Relaxed structures from a DFT study of interstitial Ga in GaN (P63mc)

They can include metastable forms and reference structures, such as a clean host or a free molecule. Learned potentials proposed many of the starting structures, and made any amorphous part.

A periodic cell (Ga151N150, charge +3), relaxed in DD-r2SCAN (18.4% exact exchange):
301
Lattice="15.8551 0 0 -7.9275 13.7309 0 0 0 15.4707" pbc="T T T"
N 9.529 1.836 1.937
N 12.667 1.836 1.937
N -0.104 1.891 1.895
N 6.445 1.891 1.895
N -1.599 4.589 1.937
N 1.586 4.568 1.947
N 4.754 4.568 1.947
N 7.94 4.589 1.937
N 11.098 4.577 1.937
N -3.168 7.306 1.937
N -0.002 7.323 1.941
N 3.17 7.323 1.943
N 6.342 7.323 1.941
N 9.509 7.306 1.937
N -4.757 9.95 1.895
N -1.593 10.075 1.947
N 1.584 10.07 1.943
N 4.756 10.07 1.943
N 7.934 10.075 1.947
N -0.009 12.819 1.947
N 3.17 12.817 1.941
N 6.35 12.819 1.947
N 3.17 1.791 1.984
N -6.308 12.836 1.984
N -3.206 12.836 1.984
Ga 1.416 1.013 2.383
Ga 4.925 1.013 2.383
Ga -4.757 11.705 2.383
Ga 7.983 0.911 2.574
Ga 11.098 0.913 2.575
Ga 14.213 0.911 2.574
Ga -0.025 3.712 2.574
Ga 3.17 3.687 2.591
Ga 6.366 3.712 2.574
Ga 9.52 3.666 2.572
Ga 12.676 3.666 2.572
Ga -1.584 6.409 2.575
Ga 1.587 6.418 2.574
Ga 4.754 6.418 2.574
Ga 7.925 6.409 2.575
Ga 11.098 6.399 2.572
Ga -3.14 9.107 2.574
Ga 9.481 9.107 2.574
Ga 0.009 9.151 2.574
Ga 3.17 9.154 2.576
Ga 6.332 9.151 2.574
Ga -1.564 11.888 2.591
Ga 1.592 11.894 2.574
Ga 4.748 11.894 2.574
Ga 7.905 11.888 2.591
Ga 3.17 0 3.679
N 1.654 0.876 4.491
N 4.687 0.876 4.491
N 7.916 0.909 4.517
N 11.098 0.914 4.521
N 14.279 0.909 4.517
N 0.01 3.656 4.517
N 3.17 3.702 4.533
N 6.33 3.656 4.517
N 9.51 3.66 4.517
N 12.686 3.66 4.517
N -1.585 6.409 4.521
N 1.584 6.415 4.518
N 4.757 6.415 4.518
N 7.925 6.409 4.521
N 11.098 6.411 4.517
N 0.005 9.15 4.518
N 6.335 9.15 4.518
N -3.171 9.166 4.517
N 3.17 9.154 4.52
N 9.512 9.166 4.517
N -1.552 11.88 4.533
N 1.591 11.897 4.518
N 4.749 11.897 4.518
N 7.892 11.88 4.533
N -4.757 11.98 4.491
Ga 9.521 1.836 5.16
Ga 12.675 1.836 5.16
Ga -0.039 1.853 5.163
Ga 6.38 1.853 5.163
Ga -1.595 4.581 5.16
Ga 1.569 4.612 5.173
Ga 4.771 4.612 5.173
Ga 7.936 4.581 5.16
Ga 11.098 4.577 5.154
Ga -3.172 7.313 5.16
Ga 0 7.324 5.159
Ga 3.17 7.33 5.16
Ga 6.34 7.324 5.159
Ga 9.513 7.313 5.16
Ga -4.757 10.025 5.163
Ga -1.564 10.039 5.173
Ga 7.904 10.039 5.173
Ga 1.591 10.066 5.16
Ga 4.75 10.066 5.16
Ga 0.037 12.811 5.173
Ga 3.17 12.814 5.159
Ga 6.304 12.811 5.173
Ga 3.17 1.992 5.3
Ga -6.482 12.735 5.3
Ga -3.032 12.735 5.3
N 0.014 1.822 7.088
N 6.326 1.822 7.088
N 9.508 1.83 7.098
N 12.688 1.829 7.098
N -1.583 4.574 7.098
N 1.586 4.577 7.108
N 4.755 4.577 7.108
N 7.924 4.574 7.098
N 11.098 4.577 7.094
N -3.173 7.328 7.098
N -0.001 7.323 7.099
N 3.17 7.323 7.101
N 6.342 7.323 7.099
N 9.513 7.328 7.098
N -4.757 10.087 7.088
N -1.585 10.07 7.108
N 1.584 10.07 7.101
N 4.756 10.07 7.101
N 7.926 10.07 7.108
N -0.001 12.815 7.108
N 3.17 12.816 7.099
N 6.342 12.814 7.108
N 3.17 1.841 7.167
N -6.351 12.811 7.167
N -3.163 12.811 7.167
Ga 7.932 0.914 7.744
Ga 11.098 0.914 7.736
Ga 14.263 0.914 7.744
Ga -0.002 3.667 7.744
Ga 6.343 3.667 7.744
Ga 9.514 3.663 7.734
Ga 12.681 3.663 7.734
Ga -1.585 6.409 7.736
Ga 1.584 6.417 7.744
Ga 4.757 6.417 7.744
Ga 7.926 6.409 7.736
Ga 11.098 6.405 7.734
Ga 0.007 9.149 7.744
Ga 6.334 9.149 7.744
Ga -3.167 9.15 7.744
Ga 3.17 9.154 7.74
Ga 9.508 9.15 7.744
Ga 1.593 11.896 7.744
Ga 4.747 11.896 7.744
Ga 1.573 0.922 7.788
Ga 4.768 0.922 7.788
Ga 3.17 3.7 7.786
Ga -4.757 11.886 7.788
Ga -1.553 11.881 7.786
Ga 7.894 11.881 7.786
N 1.585 0.916 9.711
N 4.756 0.916 9.711
N 7.923 0.916 9.682
N 11.098 0.914 9.675
N 14.273 0.916 9.682
N 0.001 3.658 9.682
N 3.17 3.665 9.709
N 6.34 3.658 9.682
N 9.513 3.662 9.673
N 12.683 3.662 9.673
N -1.585 6.409 9.675
N 1.585 6.408 9.683
N 4.756 6.408 9.683
N 7.926 6.409 9.675
N 11.098 6.407 9.673
N -3.174 9.157 9.682
N 0 9.154 9.683
N 3.17 9.154 9.681
N 6.341 9.154 9.683
N 9.515 9.157 9.682
N -4.757 11.9 9.711
N -1.583 11.899 9.709
N 1.585 11.9 9.683
N 4.756 11.9 9.683
N 7.924 11.899 9.709
Ga -0.009 1.836 10.331
Ga 3.17 1.837 10.342
Ga 6.35 1.836 10.331
Ga 9.517 1.834 10.308
Ga 12.679 1.834 10.308
Ga -1.591 4.579 10.308
Ga 1.579 4.585 10.325
Ga 4.761 4.585 10.325
Ga 7.932 4.579 10.308
Ga 11.098 4.577 10.309
Ga -3.172 7.318 10.308
Ga -0.001 7.323 10.316
Ga 3.17 7.326 10.318
Ga 6.342 7.323 10.316
Ga 9.513 7.318 10.308
Ga -4.757 10.06 10.331
Ga -1.582 10.061 10.325
Ga 1.587 10.068 10.318
Ga 4.754 10.068 10.318
Ga 7.923 10.061 10.325
Ga -6.348 12.813 10.342
Ga -3.166 12.813 10.342
Ga 0.009 12.816 10.325
Ga 3.17 12.816 10.316
Ga 6.332 12.816 10.325
N -0.004 1.833 12.275
N 3.17 1.831 12.288
N 6.345 1.833 12.275
N 9.516 1.833 12.25
N 12.68 1.833 12.25
N -1.589 4.579 12.25
N 1.586 4.58 12.266
N 4.755 4.58 12.266
N 7.93 4.579 12.25
N 11.098 4.577 12.252
N -3.172 7.32 12.25
N 0 7.323 12.258
N 3.17 7.324 12.261
N 6.341 7.323 12.258
N 9.512 7.32 12.25
N -4.757 10.066 12.275
N -1.583 10.069 12.266
N 1.585 10.069 12.261
N 4.755 10.069 12.261
N 7.924 10.069 12.266
N -6.342 12.816 12.288
N -3.172 12.816 12.288
N 0.001 12.813 12.266
N 3.17 12.815 12.258
N 6.339 12.813 12.266
Ga 1.578 0.92 12.896
Ga 4.763 0.92 12.896
Ga 7.942 0.913 12.881
Ga 11.098 0.915 12.883
Ga 14.254 0.913 12.881
Ga -0.006 3.676 12.881
Ga 3.17 3.673 12.894
Ga 6.347 3.676 12.881
Ga 9.515 3.663 12.883
Ga 12.681 3.663 12.883
Ga -1.586 6.408 12.883
Ga 1.585 6.414 12.892
Ga 4.755 6.414 12.892
Ga 7.926 6.408 12.883
Ga 11.098 6.405 12.883
Ga -3.162 9.142 12.881
Ga 9.503 9.142 12.881
Ga 0.005 9.151 12.892
Ga 3.17 9.154 12.891
Ga 6.336 9.151 12.892
Ga -4.757 11.892 12.896
Ga -1.577 11.895 12.894
Ga 1.59 11.897 12.892
Ga 4.751 11.897 12.892
Ga 7.917 11.895 12.894
N 7.945 0.909 14.826
N 11.098 0.912 14.829
N 14.251 0.909 14.826
N -0.005 3.681 14.826
N 6.345 3.681 14.826
N 9.513 3.662 14.83
N 12.683 3.662 14.83
N -1.584 6.409 14.829
N 1.586 6.409 14.839
N 4.754 6.409 14.839
N 7.924 6.409 14.829
N 11.098 6.407 14.83
N -3.157 9.141 14.826
N 9.498 9.141 14.826
N 0.001 9.155 14.839
N 3.17 9.154 14.837
N 6.34 9.155 14.839
N 1.585 11.898 14.839
N 4.755 11.898 14.839
N 1.573 0.922 14.869
N 4.768 0.922 14.869
N 3.17 3.661 14.852
N -4.757 11.886 14.869
N -1.586 11.9 14.852
N 7.927 11.9 14.852
Ga 3.17 1.84 15.435
Ga -0.051 1.86 15.403
Ga 6.392 1.86 15.403
Ga -4.757 10.011 15.403
Ga -6.35 12.811 15.435
Ga -3.164 12.811 15.435
Ga 9.526 1.835 15.459
Ga 12.67 1.835 15.459
Ga -1.597 4.587 15.459
Ga 1.58 4.587 15.465
Ga 4.76 4.587 15.465
Ga 7.937 4.587 15.459
Ga 11.098 4.577 15.46
Ga -3.168 7.309 15.459
Ga -0.001 7.323 15.464
Ga 3.17 7.327 15.467
Ga 6.342 7.323 15.464
Ga 9.509 7.309 15.459
Ga -1.58 10.061 15.465
Ga 1.588 10.067 15.467
Ga 4.752 10.067 15.467
Ga 7.921 10.061 15.465
Ga 0.01 12.815 15.465
Ga 3.17 12.816 15.464
Ga 6.331 12.815 15.465

A periodic cell (Ga151N150, charge +2, net moment 1 μB), relaxed in DD-r2SCAN (18.4% exact exchange):
301
Lattice="15.8551 0 0 -7.9275 13.7309 0 0 0 15.4707" pbc="T T T"
Ga 0.005 1.827 0.001
Ga 3.164 1.827 0.001
Ga 6.32 1.799 0.009
Ga 9.512 1.792 0.016
Ga 12.705 1.799 0.009
Ga -1.548 4.574 0.009
Ga 1.585 4.577 0
Ga 4.718 4.574 0.009
Ga -3.138 7.343 0.016
Ga 0.006 7.327 0
Ga 3.164 7.327 0
Ga 6.308 7.343 0.016
Ga -4.741 10.103 0.009
Ga -1.58 10.073 0
Ga 4.749 10.073 0
Ga 7.91 10.103 0.009
Ga -6.343 12.822 0.001
Ga -3.172 12.815 0
Ga 0 12.808 0
Ga 3.17 12.808 0
Ga 6.341 12.815 0
Ga 7.765 4.483 0.172
Ga 11.26 4.483 0.172
Ga 9.512 7.51 0.172
N -0.001 1.831 1.943
N 3.17 1.831 1.943
N 6.339 1.83 1.95
N 9.512 1.834 1.949
N 12.685 1.83 1.95
N -1.585 4.576 1.95
N 1.585 4.578 1.942
N 4.754 4.576 1.95
N -3.175 7.321 1.949
N -0.002 7.323 1.941
N 3.172 7.323 1.941
N 6.344 7.321 1.949
N -4.758 10.071 1.95
N -1.587 10.068 1.941
N 1.585 10.069 1.939
N 4.757 10.068 1.941
N 7.927 10.071 1.95
N -6.343 12.816 1.943
N -3.17 12.815 1.942
N 0 12.817 1.941
N 3.17 12.817 1.941
N 6.34 12.815 1.942
N 7.91 4.567 2.037
N 11.115 4.567 2.037
N 9.512 7.343 2.037
Ga 1.585 0.915 2.581
Ga 4.748 0.909 2.583
Ga 7.922 0.908 2.588
Ga 11.103 0.908 2.588
Ga 14.276 0.909 2.583
Ga 6.301 3.639 2.637
Ga 9.512 3.64 2.632
Ga 12.723 3.638 2.637
Ga 0.008 3.658 2.583
Ga 3.161 3.658 2.583
Ga -1.577 6.407 2.588
Ga 1.585 6.408 2.579
Ga 4.747 6.407 2.588
Ga 7.909 6.418 2.632
Ga 11.116 6.418 2.632
Ga -3.168 9.162 2.588
Ga 0.001 9.155 2.578
Ga 3.168 9.155 2.578
Ga 6.337 9.162 2.588
Ga 9.512 9.2 2.637
Ga -4.756 11.91 2.583
Ga -1.586 11.9 2.579
Ga 1.585 11.898 2.578
Ga 4.756 11.9 2.579
Ga 7.925 11.91 2.583
N 1.585 0.915 4.522
N 4.753 0.914 4.523
N 7.927 0.914 4.526
N 11.098 0.914 4.526
N 14.271 0.914 4.523
N 0.002 3.66 4.523
N 3.168 3.66 4.523
N -1.585 6.408 4.526
N 1.585 6.407 4.519
N 4.755 6.408 4.526
N -3.171 9.155 4.526
N 0 9.154 4.518
N 3.17 9.154 4.518
N 6.341 9.155 4.526
N -4.757 11.903 4.523
N -1.587 11.9 4.519
N 1.585 11.899 4.518
N 4.756 11.9 4.519
N 7.927 11.903 4.523
N 6.332 3.656 4.557
N 9.512 3.658 4.556
N 12.693 3.656 4.557
N 7.924 6.409 4.556
N 11.101 6.409 4.556
N 9.512 9.165 4.557
Ga 0.001 1.829 5.159
Ga 3.168 1.829 5.159
Ga 6.336 1.817 5.167
Ga 9.512 1.818 5.17
Ga 12.688 1.817 5.167
Ga -1.572 4.579 5.167
Ga 1.585 4.578 5.158
Ga 4.741 4.579 5.167
Ga 7.92 4.573 5.177
Ga 11.104 4.573 5.177
Ga -3.16 7.33 5.17
Ga 0.004 7.326 5.155
Ga 3.166 7.326 5.155
Ga 6.33 7.33 5.17
Ga 9.512 7.331 5.177
Ga -4.748 10.081 5.167
Ga -1.581 10.072 5.155
Ga 1.585 10.069 5.154
Ga 4.751 10.072 5.155
Ga 7.918 10.081 5.167
Ga -6.343 12.818 5.159
Ga -3.171 12.815 5.158
Ga 0 12.81 5.155
Ga 3.17 12.81 5.155
Ga 6.341 12.815 5.158
N 0 1.83 7.101
N 3.17 1.83 7.101
N 6.338 1.822 7.103
N 9.512 1.822 7.109
N 12.686 1.822 7.103
N -1.577 4.578 7.103
N 1.585 4.578 7.1
N 4.747 4.578 7.103
N 7.923 4.575 7.117
N 11.102 4.575 7.117
N -3.164 7.328 7.109
N 0.003 7.326 7.097
N 3.167 7.326 7.097
N 6.333 7.328 7.109
N 9.512 7.328 7.117
N -4.752 10.076 7.103
N -1.582 10.071 7.097
N 1.585 10.069 7.098
N 4.752 10.071 7.097
N 7.921 10.076 7.103
N -6.343 12.816 7.101
N -3.171 12.815 7.1
N 0 12.811 7.097
N 3.17 12.811 7.097
N 6.341 12.815 7.1
Ga 1.585 0.915 7.734
Ga 4.75 0.911 7.735
Ga 7.92 0.905 7.729
Ga 11.104 0.905 7.729
Ga 14.274 0.911 7.735
Ga 0.005 3.659 7.735
Ga 3.164 3.659 7.735
Ga 6.325 3.652 7.72
Ga 9.512 3.652 7.723
Ga 12.7 3.652 7.72
Ga -1.574 6.407 7.729
Ga 1.585 6.408 7.731
Ga 4.744 6.407 7.729
Ga 7.918 6.413 7.723
Ga 11.106 6.413 7.723
Ga -3.166 9.165 7.729
Ga 0.002 9.155 7.731
Ga 3.168 9.155 7.731
Ga 6.336 9.165 7.729
Ga 9.512 9.173 7.72
Ga -4.757 11.907 7.735
Ga -1.586 11.9 7.731
Ga 1.585 11.897 7.731
Ga 4.756 11.9 7.731
Ga 7.926 11.907 7.735
N 1.585 0.915 9.678
N 4.751 0.913 9.679
N 7.917 0.906 9.673
N 11.107 0.906 9.673
N 14.273 0.913 9.679
N 6.321 3.65 9.662
N 9.512 3.649 9.679
N 12.704 3.65 9.662
N 0.004 3.659 9.679
N 3.166 3.659 9.679
N -1.574 6.404 9.673
N 1.585 6.407 9.677
N 4.743 6.404 9.673
N 7.916 6.414 9.678
N 11.109 6.414 9.678
N -3.169 9.167 9.673
N 0 9.154 9.678
N 3.17 9.154 9.678
N 6.338 9.167 9.673
N 9.512 9.178 9.662
N -4.757 11.905 9.679
N -1.587 11.901 9.677
N 1.585 11.9 9.678
N 4.757 11.901 9.677
N 7.927 11.905 9.679
Ga 7.903 4.563 10.237
Ga 11.122 4.563 10.237
Ga 9.512 7.351 10.237
Ga 0.002 1.829 10.31
Ga 3.167 1.829 10.31
Ga 6.333 1.822 10.305
Ga 9.512 1.795 10.266
Ga 12.691 1.822 10.305
Ga -1.575 4.574 10.305
Ga 1.585 4.577 10.309
Ga 4.745 4.574 10.305
Ga -3.141 7.341 10.266
Ga 0.008 7.326 10.308
Ga 3.162 7.326 10.308
Ga 6.31 7.341 10.266
Ga -4.754 10.08 10.305
Ga -1.58 10.075 10.308
Ga 1.585 10.069 10.309
Ga 4.749 10.075 10.308
Ga 7.924 10.08 10.305
Ga -6.343 12.819 10.31
Ga -3.171 12.815 10.309
Ga -0.002 12.807 10.308
Ga 3.172 12.807 10.308
Ga 6.341 12.815 10.309
N 9.512 1.777 12.229
N 7.882 4.551 12.196
N 11.143 4.551 12.196
N -3.125 7.35 12.229
N 6.295 7.35 12.229
N 9.512 7.375 12.196
N 0 1.83 12.256
N 3.169 1.83 12.256
N 6.338 1.823 12.256
N 12.687 1.823 12.256
N -1.578 4.578 12.256
N 1.585 4.579 12.255
N 4.747 4.578 12.256
N 0.005 7.326 12.256
N 3.164 7.326 12.256
N -4.752 10.076 12.256
N -1.581 10.073 12.256
N 1.585 10.069 12.255
N 4.751 10.073 12.256
N 7.922 10.076 12.256
N -6.343 12.817 12.256
N -3.17 12.814 12.255
N -0.001 12.809 12.256
N 3.171 12.809 12.256
N 6.339 12.814 12.255
Ga 9.512 3.584 12.68
Ga 7.86 6.446 12.68
Ga 11.165 6.446 12.68
Ga 1.585 0.915 12.889
Ga 4.747 0.909 12.886
Ga 7.909 0.895 12.887
Ga 11.115 0.895 12.887
Ga 14.278 0.909 12.886
Ga 6.311 3.644 12.879
Ga 12.714 3.644 12.879
Ga 0.009 3.657 12.886
Ga 3.16 3.657 12.886
Ga -1.56 6.403 12.887
Ga 1.585 6.407 12.888
Ga 4.73 6.403 12.887
Ga -3.163 9.179 12.887
Ga 0.003 9.156 12.888
Ga 3.167 9.156 12.888
Ga 6.332 9.179 12.887
Ga 9.512 9.189 12.879
Ga -4.756 11.911 12.886
Ga -1.587 11.9 12.888
Ga 1.585 11.896 12.888
Ga 4.756 11.9 12.888
Ga 7.926 11.911 12.886
Ga 9.512 5.492 14.171
N 1.585 0.915 14.833
N 4.748 0.909 14.832
N 7.926 0.924 14.834
N 11.098 0.924 14.834
N 14.277 0.909 14.832
N 6.301 3.638 14.836
N 12.724 3.638 14.836
N 0.008 3.657 14.832
N 3.161 3.657 14.832
N -1.593 6.403 14.834
N 1.585 6.406 14.834
N 4.763 6.403 14.834
N -3.179 9.15 14.834
N -0.002 9.153 14.833
N 3.172 9.153 14.833
N 6.349 9.15 14.834
N 9.512 9.201 14.836
N -4.756 11.91 14.832
N -1.587 11.901 14.834
N 1.585 11.902 14.833
N 4.757 11.901 14.834
N 7.926 11.91 14.832
N 9.512 3.7 14.897
N 7.96 6.389 14.897
N 11.065 6.389 14.897
Ga 1.585 10.069 15.468

A periodic cell (Ga151N150, charge +1), relaxed in DD-r2SCAN (18.4% exact exchange):
301
Lattice="15.8551 0 0 -7.9275 13.7309 0 0 0 15.4707" pbc="T T T"
Ga 0.011 1.831 0
Ga 3.175 1.834 0
Ga 6.339 1.823 0.001
Ga 9.522 1.824 0
Ga 12.712 1.803 0.003
Ga -1.558 4.578 0.012
Ga 1.592 4.579 -0.001
Ga 4.748 4.578 0.001
Ga -0.004 7.322 0.001
Ga 6.341 7.335 0
Ga -4.742 10.093 0.012
Ga -1.589 10.067 0.001
Ga 1.582 10.068 -0.002
Ga 7.917 10.108 0.003
Ga -6.336 12.825 0
Ga -3.166 12.821 -0.001
Ga 7.863 4.54 0.081
N 11.049 6.38 0.106
Ga -3.151 7.335 0.088
Ga 11.269 4.425 0.302
Ga 9.466 7.548 0.302
N 0.006 1.831 1.943
N 3.176 1.834 1.943
N 6.345 1.834 1.942
N 9.511 1.831 1.938
N 12.698 1.82 1.949
N 1.593 4.579 1.941
N 4.76 4.579 1.942
N 0.011 7.322 1.944
N 3.174 7.325 1.938
N 6.341 7.321 1.938
N -1.581 10.08 1.944
N 1.586 10.07 1.941
N 4.757 10.07 1.939
N 7.924 10.087 1.949
N -6.339 12.821 1.943
N -3.166 12.821 1.941
N 0.003 12.817 1.938
N 3.171 12.816 1.939
N 6.341 12.815 1.939
N -1.581 4.574 1.96
N 7.93 4.579 1.99
N -3.115 7.356 2.032
N -4.757 10.075 1.96
N 11.126 4.485 2.158
N 9.447 7.394 2.158
Ga 11.113 6.417 2.546
Ga 1.592 0.92 2.581
Ga 4.757 0.917 2.58
Ga 7.925 0.908 2.578
Ga 11.104 0.911 2.579
Ga 14.284 0.905 2.581
Ga 0.016 3.66 2.581
Ga 3.172 3.662 2.58
Ga 6.325 3.652 2.601
Ga -1.559 6.409 2.615
Ga 1.592 6.409 2.578
Ga 4.748 6.41 2.578
Ga -3.157 9.177 2.615
Ga 0.001 9.155 2.577
Ga 3.17 9.156 2.576
Ga 6.341 9.162 2.579
Ga -4.75 11.915 2.581
Ga -1.581 11.905 2.578
Ga 1.586 11.899 2.576
Ga 4.756 11.9 2.576
Ga 7.926 11.918 2.581
Ga 9.493 3.625 2.656
Ga 12.75 3.612 2.681
Ga 7.886 6.409 2.656
Ga 9.503 9.236 2.681
N 1.59 0.918 4.523
N 4.758 0.917 4.521
N 7.926 0.911 4.519
N 11.1 0.911 4.519
N 14.278 0.911 4.521
N 0.013 3.658 4.522
N 3.173 3.662 4.521
N 6.332 3.656 4.531
N -1.571 6.403 4.549
N 1.588 6.408 4.521
N 4.752 6.409 4.519
N 11.101 6.409 4.526
N -3.168 9.169 4.549
N 0.001 9.155 4.521
N 3.17 9.155 4.519
N 6.339 9.157 4.519
N -4.753 11.914 4.522
N -1.584 11.903 4.521
N 1.585 11.899 4.519
N 4.757 11.901 4.519
N 7.928 11.91 4.521
N 9.498 3.647 4.574
N 12.713 3.644 4.592
N 7.907 6.402 4.574
N 9.512 9.189 4.592
Ga -3.169 7.325 5.15
Ga 0.005 1.83 5.159
Ga 3.173 1.832 5.158
Ga 6.341 1.824 5.16
Ga 9.512 1.808 5.169
Ga 12.691 1.804 5.171
Ga -1.556 4.578 5.176
Ga 1.592 4.579 5.159
Ga 4.75 4.58 5.16
Ga 7.91 4.567 5.176
Ga 11.104 4.579 5.151
Ga 0.009 7.328 5.164
Ga 3.167 7.326 5.157
Ga 6.322 7.334 5.169
Ga 9.517 7.327 5.151
Ga -4.741 10.095 5.176
Ga -1.577 10.075 5.164
Ga 1.585 10.069 5.156
Ga 4.751 10.072 5.155
Ga 7.907 10.089 5.171
Ga -6.34 12.821 5.159
Ga -3.167 12.82 5.159
Ga 0 12.811 5.157
Ga 3.17 12.81 5.155
Ga 6.342 12.816 5.159
N 0.002 1.83 7.103
N 3.172 1.832 7.102
N 6.341 1.826 7.101
N 9.512 1.807 7.102
N 12.687 1.805 7.1
N -1.564 4.578 7.104
N 1.589 4.578 7.103
N 4.752 4.579 7.101
N 7.911 4.568 7.103
N 11.101 4.567 7.1
N -3.166 7.326 7.099
N 0.005 7.328 7.105
N 3.165 7.325 7.1
N 6.32 7.335 7.102
N 9.506 7.33 7.1
N -4.745 10.088 7.104
N -1.579 10.072 7.105
N 1.583 10.068 7.101
N 4.749 10.071 7.099
N 7.906 10.085 7.1
N -6.342 12.818 7.103
N -3.168 12.818 7.103
N -0.002 12.81 7.1
N 3.169 12.808 7.099
N 6.34 12.814 7.101
Ga 1.587 0.917 7.736
Ga 4.755 0.915 7.737
Ga 7.921 0.904 7.734
Ga 11.101 0.903 7.736
Ga 14.276 0.909 7.739
Ga 9.5 3.643 7.692
Ga 12.709 3.643 7.685
Ga 0.011 3.658 7.741
Ga 3.169 3.661 7.737
Ga 6.328 3.654 7.733
Ga -1.578 6.407 7.723
Ga 1.584 6.408 7.738
Ga 4.743 6.408 7.734
Ga 7.905 6.406 7.692
Ga 11.1 6.409 7.7
Ga -3.168 9.162 7.723
Ga 0.001 9.155 7.74
Ga 3.166 9.155 7.734
Ga 6.332 9.163 7.736
Ga 9.509 9.185 7.685
Ga -4.754 11.912 7.741
Ga -1.587 11.899 7.738
Ga 1.584 11.896 7.734
Ga 4.755 11.899 7.734
Ga 7.925 11.909 7.739
N 9.485 3.631 9.628
N 12.73 3.628 9.611
N 7.887 6.399 9.628
N 9.507 9.211 9.611
N 1.588 0.917 9.68
N 4.755 0.915 9.681
N 7.917 0.902 9.678
N 11.102 0.908 9.679
N 14.277 0.909 9.681
N 0.009 3.658 9.684
N 3.169 3.661 9.681
N 6.328 3.654 9.674
N -1.58 6.4 9.667
N 1.579 6.407 9.683
N 4.74 6.406 9.678
N 11.088 6.402 9.658
N -3.176 9.163 9.667
N -0.006 9.151 9.686
N 3.166 9.154 9.681
N 6.337 9.162 9.679
N -4.755 11.91 9.684
N -1.59 11.896 9.683
N 1.582 11.896 9.681
N 4.755 11.899 9.679
N 7.925 11.911 9.681
Ga 11.117 4.504 10.142
Ga 9.459 7.376 10.142
Ga -3.154 7.333 10.248
Ga 0.004 1.829 10.313
Ga 3.171 1.831 10.312
Ga 6.338 1.826 10.31
Ga 9.507 1.807 10.285
Ga 12.693 1.822 10.304
Ga -1.581 4.569 10.299
Ga 1.587 4.577 10.315
Ga 4.75 4.576 10.31
Ga 7.919 4.572 10.259
Ga -0.005 7.32 10.316
Ga 3.159 7.324 10.314
Ga 6.319 7.331 10.285
Ga -4.762 10.077 10.299
Ga -1.591 10.067 10.316
Ga 1.58 10.066 10.314
Ga 4.749 10.072 10.312
Ga 7.924 10.082 10.304
Ga -6.342 12.821 10.313
Ga -3.171 12.817 10.315
Ga -0.005 12.805 10.314
Ga 3.169 12.808 10.312
Ga 6.34 12.815 10.313
N 11.148 4.434 12.038
N 9.414 7.438 12.038
N 9.507 1.794 12.242
N 7.926 4.576 12.221
N -3.195 7.31 12.212
N 6.307 7.337 12.242
N 0.004 1.83 12.259
N 3.174 1.833 12.257
N 6.343 1.832 12.258
N 12.695 1.811 12.255
N -1.586 4.57 12.253
N 1.586 4.577 12.26
N 4.758 4.578 12.258
N -0.025 7.314 12.264
N 3.156 7.322 12.26
N -4.763 10.073 12.253
N -1.606 10.053 12.264
N 1.574 10.063 12.26
N 4.746 10.07 12.258
N 7.916 10.089 12.255
N -6.34 12.82 12.259
N -3.171 12.817 12.26
N -0.008 12.803 12.26
N 3.166 12.807 12.258
N 6.338 12.814 12.257
Ga 11.021 6.363 12.403
Ga 9.538 3.623 12.755
Ga 7.906 6.449 12.755
Ga 1.59 0.919 12.89
Ga 4.756 0.915 12.888
Ga 7.917 0.9 12.885
Ga 11.109 0.902 12.881
Ga 14.28 0.908 12.886
Ga 12.689 3.645 12.861
Ga 0.003 3.66 12.888
Ga 3.17 3.661 12.888
Ga 6.343 3.663 12.877
Ga -1.615 6.396 12.892
Ga 1.57 6.406 12.891
Ga 4.738 6.407 12.885
Ga -3.196 9.134 12.892
Ga -0.013 9.147 12.892
Ga 3.162 9.153 12.89
Ga 6.336 9.17 12.881
Ga 9.501 9.167 12.861
Ga -4.757 11.904 12.888
Ga -1.595 11.888 12.891
Ga 1.58 11.893 12.89
Ga 4.755 11.899 12.889
Ga 7.926 11.913 12.886
Ga 9.89 5.711 14.241
N 1.594 0.921 14.835
N 4.761 0.919 14.834
N 7.937 0.932 14.832
N 11.104 0.926 14.833
N 14.285 0.91 14.832
N 12.711 3.647 14.837
N 0.009 3.662 14.836
N 3.176 3.664 14.834
N 6.342 3.662 14.833
N 9.563 3.746 14.844
N -1.609 6.406 14.843
N 1.585 6.409 14.836
N 4.775 6.409 14.832
N 8.025 6.409 14.844
N -3.185 9.135 14.843
N -0.005 9.151 14.837
N 3.171 9.154 14.834
N 6.354 9.153 14.833
N 9.513 9.185 14.837
N -4.751 11.908 14.836
N -1.585 11.9 14.836
N 1.585 11.901 14.834
N 4.758 11.901 14.835
N 7.931 11.917 14.832
Ga 3.171 7.326 15.467
Ga 4.753 10.07 15.468
Ga 0.002 12.815 15.467
Ga 3.17 12.812 15.468
Ga 6.343 12.817 15.469
